Relaxed crystal structures

GdPtGe (Pnma), relaxed in r2SCAN:
{"group": "Pnma", "cell": {"a": 7.121, "b": 4.383, "c": 7.605}, "sites": [["Gd", "4c", 0.0042, 0.25, 0.7044], ["Pt", "4c", 0.2953, 0.25, 0.4157], ["Ge", "4c", 0.1887, 0.25, 0.088]]}

GdRhSb (Pnma), relaxed in r2SCAN:
{"group": "Pnma", "cell": {"a": 7.241, "b": 4.565, "c": 7.837}, "sites": [["Gd", "4c", 0.0109, 0.25, 0.7015], ["Rh", "4c", 0.3048, 0.25, 0.4169], ["Sb", "4c", 0.192, 0.25, 0.0907]]}

GdPtSb (P63mc), relaxed in r2SCAN:
{"group": "P6_3mc", "cell": {"a": 4.55, "c": 7.665}, "sites": [["Gd", "2a", 0, 0, 0], ["Pt", "2b", "1/3", "2/3", 0.3184], ["Sb", "2b", "1/3", "2/3", 0.7322]]}
